Relaxed surfaces of La4Pd3Cu (Pmm2)

Miller indices refer to the conventional cell with roughly a = 4.0 Å, b = 4.7 Å, c = 11.1 Å. A slab's termination, or an adsorbate's site, needn't be the most stable one. Unless it was free, the lattice is the bulk crystal's, which may come from another functional.

A (001) slab (1 Cu, 4 La and 3 Pd atoms), relaxed in r2SCAN with the first 4 atoms held:
8
Lattice="3.973 0 0 0 4.632 0 0 0 24.1837" pbc="T T F"
Pd 1.986 0 10.172
La 0 2.316 10.824
La 1.986 0 13.38
Pd 0 2.316 13.892
La 0 0 7.871
Cu 1.986 2.316 8.552
Pd 0 0 15.715
La 1.986 2.316 16.333

A (001) slab (1 Cu, 4 La and 3 Pd atoms), relaxed in r2SCAN with the first 4 atoms held:
8
Lattice="3.973 0 0 0 4.632 0 0 0 24.2073" pbc="T T F"
Pd 0 0 10.295
La 1.986 2.316 10.803
La 0 0 13.384
Cu 1.986 2.316 14.036
La 1.986 0 7.855
Pd 0 2.316 8.467
Pd 1.986 0 15.581
La 0 2.316 16.358
